Relaxed structures: amorphous Ni56Fe29Zr15

A learned potential made each cell by melting and quenching, and DFT then relaxed it at 0 K.

A cell of the glass, with its volume free (29 Fe, 56 Ni and 15 Zr atoms), relaxed in r2SCAN:
100
Lattice="10.8365 0 0 0 10.8365 0 0 0 10.8365" pbc="T T T"
Ni 7.461 2.069 0.088
Zr 6.335 10.496 0.259
Zr 10.059 1.324 0.376
Fe 8.965 3.976 0.399
Ni 0.59 3.731 0.567
Fe 3.138 4.118 0.603
Ni 6.514 7.962 0.618
Fe 10.753 7.982 0.685
Fe 7.228 5.511 0.8
Ni 1.698 5.989 0.774
Fe 4.684 6.32 0.822
Ni 8.872 9.703 0.88
Ni 3.831 10.734 0.902
Ni 1.951 1.698 1.147
Ni 8.604 7.266 1.35
Zr 2.493 8.401 1.277
Ni 5.387 1.996 1.402
Ni 0.712 10.337 1.439
Fe 10.338 5.605 1.813
Ni 4.793 8.725 2.049
Ni 7.744 0.916 2.208
Fe 7.383 3.25 2.228
Ni 5.223 4.359 2.258
Ni 9.888 3.159 2.565
Ni 7.233 9.177 2.638
Fe 3.294 2.917 2.723
Fe 1.333 4.264 2.778
Fe 3.231 5.868 2.804
Ni 5.512 0.076 2.859
Ni 8.38 5.278 2.931
Fe 1.026 6.97 3.034
Ni 9.647 10.638 2.995
Ni 0.726 1.457 3.193
Zr 6.127 6.718 3.226
Zr 2.972 0.081 3.287
Zr 9.35 7.999 3.55
Ni 0.809 9.514 3.719
Fe 5.467 2.235 3.815
Ni 2.892 8.144 3.814
Ni 6.644 4.195 4.414
Ni 10.512 5.653 4.435
Fe 4.968 9.114 4.392
Fe 4.155 4.455 4.521
Ni 9.53 1.542 4.554
Zr 7.305 10.77 4.745
Ni 0.544 3.325 4.794
Fe 9 3.837 4.757
Ni 2.908 2.197 4.975
Fe 2.024 5.411 5.092
Ni 8.155 6.106 5.166
Ni 9.732 9.811 5.295
Ni 4.672 0.519 5.368
Fe 6.783 8.066 5.441
Ni 7.464 2.276 5.709
Ni 3.89 7.17 5.678
Zr 0.781 0.632 5.815
Zr 1.038 7.976 5.816
Ni 2.932 9.716 5.802
Fe 5.834 5.747 5.959
Fe 9.155 7.8 6.47
Zr 5.089 2.75 6.624
Ni 9.988 2.757 6.718
Ni 8.823 0.649 6.848
Ni 7.659 4.409 6.775
Ni 5.159 9.422 6.77
Ni 3.832 5.067 6.946
Zr 1.762 3.282 7.157
Zr 10.129 5.388 7.229
Fe 7.607 9.409 7.214
Ni 3.082 0.926 7.321
Ni 6.343 0.579 7.447
Ni 2.003 6.309 7.502
Ni 7.416 6.688 7.533
Ni 5.071 7.091 7.73
Fe 9.948 9.686 7.681
Ni 1.361 9.795 7.737
Fe 3.291 8.533 8.01
Fe 5.857 4.673 8.348
Ni 0.072 7.656 8.368
Ni 10.721 1.113 8.517
Zr 8.12 2.547 8.49
Ni 3.7 3.657 8.946
Ni 6.216 8.855 8.944
Ni 4.583 10.641 8.994
Ni 10.409 3.592 9.145
Ni 8.208 5.127 9.236
Fe 5.698 1.981 9.279
Ni 8.366 10.794 9.282
Fe 1.558 4.964 9.412
Fe 3.76 6.043 9.472
Zr 8.556 7.961 9.573
Ni 1.637 2.46 9.663
Ni 6.173 6.486 9.719
Ni 1.864 7.59 9.74
Zr 2.106 10.682 9.873
Ni 10.591 9.775 9.951
Fe 10.36 5.952 10.222
Ni 4.273 8.47 10.287
Fe 3.795 1.933 10.513
Fe 5.679 3.962 10.668

A cell of the glass, with its volume free (29 Fe, 56 Ni and 15 Zr atoms), relaxed in r2SCAN:
100
Lattice="10.8267 0 0 0 10.8267 0 0 0 10.8267" pbc="T T T"
Ni 9.564 2.779 0.042
Ni 4.914 4.264 0.029
Ni 1.131 10.006 0.023
Ni 0.245 5.831 0.326
Ni 4.212 6.856 0.537
Zr 9.311 10.112 0.512
Ni 7.524 1.54 0.885
Ni 3.087 2.732 0.896
Ni 9.043 6.893 0.936
Ni 0.82 1.502 0.99
Fe 2.976 0.304 1.345
Ni 0.282 8.136 1.287
Ni 4.804 9.589 1.271
Ni 2.573 8.792 1.488
Zr 8.143 4.436 1.642
Zr 6.767 7.871 1.655
Ni 2.041 6.463 1.806
Zr 0.874 3.956 1.931
Fe 3.629 4.748 2.075
Ni 6.898 10.399 2.102
Fe 9.632 1.872 2.215
Ni 5.524 3.132 2.174
Ni 5.773 5.629 2.228
Fe 5.073 0.865 2.669
Fe 10.542 6.283 2.766
Fe 4.018 7.535 2.836
Zr 0.636 10.45 2.803
Ni 9.506 8.401 3.004
Fe 2.994 1.965 3.236
Fe 7.535 2.077 3.235
Ni 8.876 10.652 3.155
Ni 8.207 6.404 3.474
Ni 0.648 2.263 3.703
Fe 1.349 7.912 3.66
Fe 5.268 9.402 3.716
Ni 3.001 9.987 3.692
Ni 9.345 3.728 3.842
Ni 6.933 4.327 3.99
Fe 2.571 5.916 4.078
Ni 7.51 8.835 4.126
Ni 4.532 4.477 4.218
Fe 5.602 2.436 4.603
Fe 6.913 0.325 4.651
Ni 9.7 1.274 4.731
Ni 2.244 3.681 4.696
Fe 0.307 4.907 4.683
Zr 5.803 6.694 4.826
Ni 10.036 7.029 5.059
Ni 4.369 0.554 5.161
Ni 3.553 8.062 5.217
Zr 1.729 0.821 5.638
Zr 9.796 9.677 5.565
Fe 8.184 5.512 5.744
Ni 1.435 9.061 5.727
Ni 0.113 2.948 6.036
Fe 5.76 9.519 6.032
Zr 8.156 2.735 6.071
Fe 1.447 6.521 6.106
Fe 7.913 7.826 6.159
Ni 5.999 4.373 6.325
Ni 3.76 5.817 6.274
Zr 3.715 3.126 6.588
Ni 7.758 10.764 6.815
Ni 3.435 9.853 6.89
Fe 5.832 1.48 6.951
Fe 10.15 5.191 6.981
Ni 10.06 0.985 7.227
Ni 1.649 4.397 7.325
Ni 10.729 7.833 7.325
Ni 4.782 7.921 7.418
Fe 6.456 6.311 7.742
Ni 2.41 7.841 7.809
Ni 1.424 2.011 7.949
Ni 3.652 1.013 8.025
Ni 7.887 4.39 8.063
Fe 8.831 6.755 8.138
Ni 7.122 8.782 8.064
Zr 0.996 10.019 8.308
Fe 10.148 3.237 8.377
Ni 5.618 10.48 8.356
Fe 5.693 3.512 8.519
Ni 9.235 9.761 8.563
Zr 3.889 5.86 8.835
Fe 0.784 5.97 8.793
Zr 7.975 1.27 9.049
Ni 3.292 3.228 9.228
Ni 10.617 1.021 9.63
Ni 5.727 7.873 9.727
Zr 3.724 9.427 9.713
Ni 10.439 7.965 9.787
Fe 9.294 5.094 9.853
Ni 2.34 1.088 9.985
Ni 0.968 3.382 10.045
Fe 8.074 7.935 9.978
Ni 7.253 3.46 10.263
Fe 6.66 5.788 10.253
Fe 1.916 7.465 10.362
Zr 5.086 1.498 10.511
Ni 6.775 10.04 10.492
Ni 2.509 5.009 10.77

A cell of the glass, with its volume free (29 Fe, 56 Ni and 15 Zr atoms), relaxed in r2SCAN:
100
Lattice="10.8274 0 0 0 10.8274 0 0 0 10.8274" pbc="T T T"
Ni 6.23 5.517 0.176
Fe 5.303 8.616 0.18
Ni 7.178 1.283 0.31
Ni 8.636 5.84 0.271
Ni 2.562 3.154 0.547
Zr 10.565 3.943 0.547
Ni 9.214 8.201 0.451
Ni 0.643 1.503 0.621
Fe 9.753 10.466 0.628
Ni 0.37 6.568 0.979
Ni 4.404 6.651 1.033
Ni 1.693 10.254 1.023
Ni 4.814 1.613 1.299
Ni 2.332 5.441 1.252
Ni 7.09 7.706 1.397
Fe 3.948 10.108 1.394
Ni 2.513 7.996 1.488
Ni 9.218 1.78 1.613
Zr 7.354 3.651 1.56
Ni 4.587 4.234 1.711
Fe 6.769 10.13 1.722
Fe 0.208 8.702 2.215
Fe 2.624 1.311 2.484
Fe 0.235 0.228 2.619
Zr 9.197 6.376 2.556
Fe 6.029 5.974 2.705
Ni 6.846 1.455 2.761
Fe 0.497 2.549 2.833
Ni 4.947 8.338 2.83
Ni 8.882 9.453 2.822
Fe 2.591 3.867 3.037
Ni 0.53 4.978 3.11
Ni 3.556 6.274 3.229
Ni 4.898 0.04 3.328
Fe 4.665 2.495 3.38
Ni 9.233 3.85 3.393
Ni 2.489 9.597 3.477
Fe 1.376 7.143 3.55
Fe 7.211 8.071 3.838
Ni 6.7 3.674 3.976
Zr 9.145 1.308 4.244
Ni 7.026 10.44 4.178
Fe 0.142 9.527 4.44
Ni 4.52 4.591 4.521
Ni 7.797 5.666 4.563
Ni 9.634 7.636 4.577
Ni 1.174 0.885 4.716
Ni 5.535 6.706 4.912
Fe 3.449 0.481 4.978
Ni 0.512 3.269 5.018
Ni 2.046 5.324 5.162
Ni 8.672 9.579 5.429
Ni 3.339 7.4 5.498
Zr 6.066 1.662 5.574
Ni 8.384 3.431 5.649
Zr 5.211 9.314 5.645
Zr 3.043 2.872 5.682
Zr 10.187 5.42 5.803
Ni 0.961 7.771 5.772
Ni 2.268 9.73 6.122
Fe 6.324 4.704 6.229
Fe 7.674 7.435 6.204
Ni 8.18 0.873 6.67
Ni 10.109 2.389 6.943
Zr 10.54 10.656 6.874
Ni 1.6 1.435 7.135
Fe 9.805 7.961 7.103
Fe 5.586 7.129 7.224
Fe 1.15 3.958 7.37
Ni 5.133 2.954 7.479
Zr 3.734 5.25 7.459
Fe 1.47 6.425 7.51
Ni 7.777 9.555 7.64
Ni 8.252 5.518 7.662
Fe 3.38 8.222 7.729
Fe 7.581 3.055 7.786
Zr 3.814 0.443 7.995
Fe 1.14 8.712 8.266
Ni 6.491 0.773 8.398
Ni 6.058 5.061 8.64
Ni 5.523 9.25 8.582
Ni 2.999 2.931 8.683
Ni 9.925 4 8.652
Fe 9.673 9.342 9.139
Ni 0.784 2.377 9.249
Zr 10.361 6.45 9.251
Zr 7.411 7.402 9.312
Zr 9.058 1.464 9.411
Ni 4.712 7.016 9.423
Fe 0.941 0.003 9.533
Ni 1.567 4.727 9.598
Ni 7.892 3.988 9.907
Fe 2.368 6.941 9.943
Zr 5.343 2.822 9.981
Fe 3.151 9.274 9.952
Ni 3.893 4.927 10.205
Ni 7.489 9.874 10.171
Ni 5.226 0.064 10.33
Ni 2.959 1.015 10.499
Fe 0.704 8.617 10.611

A cell of the glass, with its volume free (29 Fe, 56 Ni and 15 Zr atoms), relaxed in r2SCAN:
100
Lattice="10.841 0 0 0 10.841 0 0 0 10.841" pbc="T T T"
Ni 4.517 5.975 0.035
Zr 6.93 7.379 0.023
Fe 3.988 8.54 0.022
Ni 0.658 1.956 0.102
Ni 6.67 2.411 0.102
Zr 2.033 4.559 0.093
Zr 4.788 0.471 0.343
Ni 2.9 2.039 0.356
Fe 9.137 2.165 0.715
Ni 9.351 8.251 0.733
Fe 2.198 10.615 0.765
Zr 8.591 4.812 0.931
Zr 7.797 10.503 0.941
Ni 10.837 6.28 1.229
Fe 2.358 7.087 1.319
Ni 0.886 8.833 1.389
Ni 0.097 3.775 1.582
Ni 5.771 9.18 1.644
Ni 6.075 4.773 1.736
Fe 4.566 7.114 2.02
Fe 4.591 2.692 2.145
Ni 3.727 4.927 2.14
Ni 7.171 2.545 2.351
Ni 3.441 9.269 2.383
Zr 0.365 1.158 2.55
Ni 2.266 2.992 2.574
Ni 3.111 0.759 2.748
Ni 6.744 6.94 2.742
Fe 9.951 9.575 2.719
Fe 8.956 7.144 2.775
Fe 1.581 5.34 2.914
Ni 8.65 0.693 3.191
Ni 9.34 2.967 3.187
Ni 7.54 9.223 3.343
Zr 5.894 0.449 3.424
Fe 10.14 5.182 3.378
Ni 0.37 7.485 3.423
Fe 7.698 4.756 3.685
Ni 1.442 9.818 3.69
Ni 5.203 8.463 3.937
Ni 5.663 3.296 4.123
Fe 0.651 3.398 4.33
Zr 2.694 7.598 4.444
Ni 3.059 4.285 4.483
Zr 5.09 5.683 4.464
Ni 3.801 2.01 4.684
Ni 9.385 8.686 4.732
Ni 7.708 2.285 4.763
Fe 3.768 10.384 4.824
Ni 1.615 1.177 4.885
Ni 9.623 6.457 5.192
Fe 9.955 1.797 5.396
Zr 7.299 7.307 5.432
Fe 8.171 10.699 5.403
Ni 1.041 5.48 5.485
Fe 10.747 10.379 5.508
Fe 9.29 4.153 5.578
Fe 6.017 9.639 5.802
Ni 0.504 7.997 5.875
Ni 6.943 4.202 6.029
Ni 2.125 9.806 6.281
Zr 5.855 1.444 6.395
Ni 4.527 7.883 6.353
Fe 2.077 3.45 6.549
Fe 4.517 3.704 6.481
Ni 3.227 5.756 6.524
Fe 3.065 1.266 6.849
Ni 0.701 1.265 7.16
Ni 5.67 5.828 7.161
Fe 9.215 8.447 7.188
Ni 8.318 2.446 7.262
Ni 10.498 6.22 7.325
Ni 10.649 3.688 7.389
Fe 9.401 0.229 7.577
Fe 2.141 7.621 7.555
Ni 7.186 10.28 7.719
Ni 6.746 7.985 7.92
Ni 0.409 9.549 7.929
Zr 8.207 5.501 8.079
Zr 4.19 9.898 8.085
Fe 6.151 3.433 8.338
Ni 1.52 5.242 8.272
Fe 3.881 4.727 8.688
Fe 4.684 7.171 8.769
Fe 3.931 2.229 8.875
Ni 1.646 2.901 8.864
Ni 5.983 1.069 8.975
Ni 10.175 2.013 9.037
Fe 1.95 0.57 9.122
Ni 8.513 9.085 9.393
Ni 8.297 3.345 9.52
Ni 8.165 0.872 9.561
Zr 10.789 7.262 9.648
Ni 2.606 6.811 9.74
Ni 10.516 4.412 9.818
Ni 1.957 9.106 9.781
Ni 6.104 9.525 9.834
Ni 6.5 4.967 10.077
Zr 10.498 10.46 10.379
Ni 4.647 3.631 10.771
